Relaxed crystal structures

ZrTaO4 (P21/c), relaxed in HSE06:
{"group": "P2_1/c", "cell": {"a": 5.779, "b": 4.833, "c": 5.779, "beta": 113.57}, "sites": [["Zr", "2a", 0, 0, 0], ["Ta", "2d", 0.5, 0, 0.5], ["O", "4e", 0.1529, 0.1935, 0.3523], ["O", "4e", 0.3567, 0.7088, 0.6516]]}

ZrTaO4 (P21/c), relaxed in HSE06:
{"group": "P2_1/c", "cell": {"a": 12.376, "b": 4.874, "c": 5.775, "beta": 122.69}, "sites": [["Ta", "4e", 0.1125, -0.0156, 0.0184], ["Zr", "4e", 0.3715, 0.0091, 0.0087], ["O", "4e", 0.0572, 0.2303, 0.2202], ["O", "4e", 0.2912, 0.1879, 0.2085], ["O", "4e", 0.1928, 0.7923, 0.8096], ["O", "4e", 0.5508, 0.191, 0.1936]]}

TaO2 (I41/a), no spin, relaxed in HSE06:
{"group": "I4_1/a", "origin": 2, "cell": {"a": 13.762, "c": 5.917}, "sites": [["Ta", "16f", 0.1157, 0.1249, 0.475], ["Ta", "16f", 0.1338, 0.1248, 0.0266], ["O", "16f", 0.9877, 0.1255, 0.9936], ["O", "16f", 0.9743, 0.1247, 0.501], ["O", "16f", 0.2749, 0.125, 0.9998], ["O", "16f", 0.2624, 0.1252, 0.506]]}

BaTa2O6 (Pbam), relaxed in HSEsol:
{"group": "Pbam", "cell": {"a": 6.044, "b": 10.35, "c": 3.885}, "sites": [["Ba", "2a", 0, 0, 0], ["Ta", "4h", 0.0544, 0.3506, 0.5], ["O", "4g", 0.0889, 0.3473, 0], ["O", "4h", 0.1165, 0.8032, 0.5], ["O", "4h", 0.1961, 0.5359, 0.5]]}

BaTa2O6 (P-31m), relaxed in HSEsol:
{"group": "P-31m", "cell": {"a": 5.312, "c": 5.628}, "sites": [["Ba", "1a", 0, 0, 0], ["Ta", "2d", "1/3", "2/3", 0.5], ["O", "6k", 0.3935, 0, 0.3032]]}
